Relaxed point defects in HfN (Fm-3m)

Each is one defect in a periodic cell, named by the atoms that it adds and removes. Nearby atoms may have rearranged, and its site needn't be the most stable one. Unless it was free, the lattice is the bulk crystal's, which may come from another functional.

O in place of one N atom (Hf27N26O), relaxed in r2SCAN:
54
Lattice="6.788 0 -6.788 -6.788 -6.788 0 0 6.788 -6.788" pbc="T T T"
N 0.024 0.024 -11.313
O 2.263 2.263 -11.313
N 4.501 4.501 -11.313
Hf 6.768 4.545 -11.313
Hf 4.545 6.768 -11.313
N 0.008 -2.271 -9.059
N -2.271 0.008 -9.059
N 2.263 0.024 -9.074
N 0.024 2.263 -9.074
N 4.501 2.263 -9.074
N 2.263 4.501 -9.074
Hf -2.255 -2.255 -9.043
Hf 2.263 -2.243 -9.031
Hf -0.008 -0.008 -9.043
Hf -2.243 2.263 -9.031
Hf 2.263 2.263 -8.96
Hf 6.768 2.263 -9.031
Hf 2.263 6.768 -9.031
N 0.024 -4.525 -6.764
N -2.271 -2.271 -6.78
Hf -0.008 -2.255 -6.796
N 2.263 -2.287 -6.764
N -4.525 0.024 -6.764
Hf -2.255 -0.008 -6.796
N 0.008 0.008 -6.78
Hf 2.263 -0.02 -6.808
N 4.517 0.008 -6.78
N -2.287 2.263 -6.764
Hf -0.02 2.263 -6.808
N 2.263 2.263 -6.776
Hf 4.545 2.263 -6.808
N 0.008 4.517 -6.78
Hf 2.263 4.545 -6.808
N -2.274 -4.525 -4.525
Hf -0.091 -4.525 -4.525
N -4.525 -2.274 -4.525
N 0.024 -2.287 -4.525
Hf -2.243 -2.243 -4.525
Hf 2.263 -2.172 -4.525
Hf -4.525 -0.091 -4.525
N -2.287 0.024 -4.525
Hf -0.02 -0.02 -4.525
N 2.263 0.012 -4.525
Hf -2.172 2.263 -4.525
N 0.012 2.263 -4.525
Hf 2.263 2.263 -4.525
N -4.525 -4.525 -2.274
N -2.271 -2.271 -2.271
Hf -0.008 -2.255 -2.255
Hf -2.255 -0.008 -2.255
N 0.008 0.008 -2.271
Hf -4.525 -4.525 -0.091
Hf -2.255 -2.255 -0.008
Hf -0.008 -0.008 -0.008
